Relaxed structures from a DFT study of COH adsorbed on Ni(111)

They can include metastable forms and reference structures, such as a clean host or a free molecule. Learned potentials proposed many of the starting structures, and made any amorphous part.

A slab (CHNi64O, net moment 38 μB), relaxed in rev-vdW-DF2 with the first 32 atoms held:
67
Lattice="9.8909 0 0 -4.9455 8.5658 0 0 0 22.5" pbc="T T F"
Ni 0 0 6
Ni 2.473 0 6
Ni 4.946 0 6
Ni 7.418 0 6
Ni -1.236 2.141 6
Ni 1.236 2.141 6
Ni 3.709 2.141 6
Ni 6.182 2.141 6
Ni -2.473 4.283 6
Ni 0 4.283 6
Ni 2.473 4.283 6
Ni 4.946 4.283 6
Ni -3.709 6.424 6
Ni -1.236 6.424 6
Ni 1.236 6.424 6
Ni 3.709 6.424 6
Ni 0 1.428 8.019
Ni 2.473 1.428 8.019
Ni 4.946 1.428 8.019
Ni 7.418 1.428 8.019
Ni -1.236 3.569 8.019
Ni 1.236 3.569 8.019
Ni 3.709 3.569 8.019
Ni 6.182 3.569 8.019
Ni -2.473 5.71 8.019
Ni 0 5.71 8.019
Ni 2.473 5.71 8.019
Ni 4.946 5.71 8.019
Ni -3.709 7.852 8.019
Ni -1.236 7.852 8.019
Ni 1.236 7.852 8.019
Ni 3.709 7.852 8.019
Ni 1.246 0.712 10.035
Ni 3.714 0.711 10.014
Ni 6.181 0.709 10.039
Ni 8.66 0.711 10.032
Ni 2.478 2.848 10.035
Ni 4.946 2.845 10.039
Ni 0.005 2.852 10.027
Ni 7.42 2.851 10.03
Ni -1.232 4.998 10.03
Ni 1.242 4.994 10.032
Ni 3.714 4.99 10.032
Ni 6.187 4.994 10.033
Ni -2.464 7.143 10.039
Ni 0.004 7.141 10.039
Ni 2.476 7.136 10.031
Ni 4.953 7.137 10.032
Ni -1.23 2.138 12.029
Ni 1.216 2.154 12.022
Ni 6.214 2.151 12.026
Ni -2.467 4.28 12.029
Ni 0.006 4.279 12.029
Ni 2.479 4.281 12.032
Ni 4.952 4.283 12.031
Ni -3.705 6.419 12.031
Ni -1.228 6.392 12.026
Ni 1.249 6.418 12.031
Ni 3.717 6.42 12.031
Ni -4.94 8.561 12.032
Ni 2.485 8.558 12.031
Ni 3.712 2.153 12.101
Ni -2.479 8.558 12.102
Ni 0.022 8.552 12.108
C 3.733 0.705 13.267
O 3.739 0.697 14.595
H 2.979 1.208 14.947

A slab (CHNi64O, net moment 38.1 μB), relaxed in rev-vdW-DF2 with the first 32 atoms held:
67
Lattice="9.8909 0 0 -4.9455 8.5658 0 0 0 22.5" pbc="T T F"
Ni 0 0 6
Ni 2.473 0 6
Ni 4.946 0 6
Ni 7.418 0 6
Ni -1.236 2.141 6
Ni 1.236 2.141 6
Ni 3.709 2.141 6
Ni 6.182 2.141 6
Ni -2.473 4.283 6
Ni 0 4.283 6
Ni 2.473 4.283 6
Ni 4.946 4.283 6
Ni -3.709 6.424 6
Ni -1.236 6.424 6
Ni 1.236 6.424 6
Ni 3.709 6.424 6
Ni 0 1.428 8.019
Ni 2.473 1.428 8.019
Ni 4.946 1.428 8.019
Ni 7.418 1.428 8.019
Ni -1.236 3.569 8.019
Ni 1.236 3.569 8.019
Ni 3.709 3.569 8.019
Ni 6.182 3.569 8.019
Ni -2.473 5.71 8.019
Ni 0 5.71 8.019
Ni 2.473 5.71 8.019
Ni 4.946 5.71 8.019
Ni -3.709 7.852 8.019
Ni -1.236 7.852 8.019
Ni 1.236 7.852 8.019
Ni 3.709 7.852 8.019
Ni 1.236 0.707 10.036
Ni 3.714 0.712 10.031
Ni 6.192 0.708 10.041
Ni 8.659 0.709 10.032
Ni 0.006 2.848 10.031
Ni 7.422 2.848 10.031
Ni 2.477 2.853 10.031
Ni 4.95 2.852 10.031
Ni -1.231 4.993 10.032
Ni 1.245 4.995 10.031
Ni 3.714 5.001 10.036
Ni 6.185 4.993 10.029
Ni -2.468 7.137 10.029
Ni 0.008 7.138 10.031
Ni 2.479 7.136 10.032
Ni 4.95 7.135 10.031
Ni 4.949 0 12.028
Ni 1.242 2.135 12.027
Ni 3.713 2.139 12.031
Ni 6.184 2.138 12.028
Ni -1.231 2.166 12.027
Ni -2.467 4.278 12.029
Ni 0.008 4.277 12.03
Ni 2.481 4.281 12.027
Ni 4.951 4.282 12.028
Ni -3.674 6.404 12.024
Ni -1.23 6.421 12.029
Ni 1.216 6.407 12.027
Ni -2.469 8.561 12.029
Ni 7.412 0 12.118
Ni 3.721 6.413 12.116
Ni -4.927 8.56 12.114
C 3.702 7.866 13.288
O 3.689 7.863 14.616
H 4.537 7.518 14.97
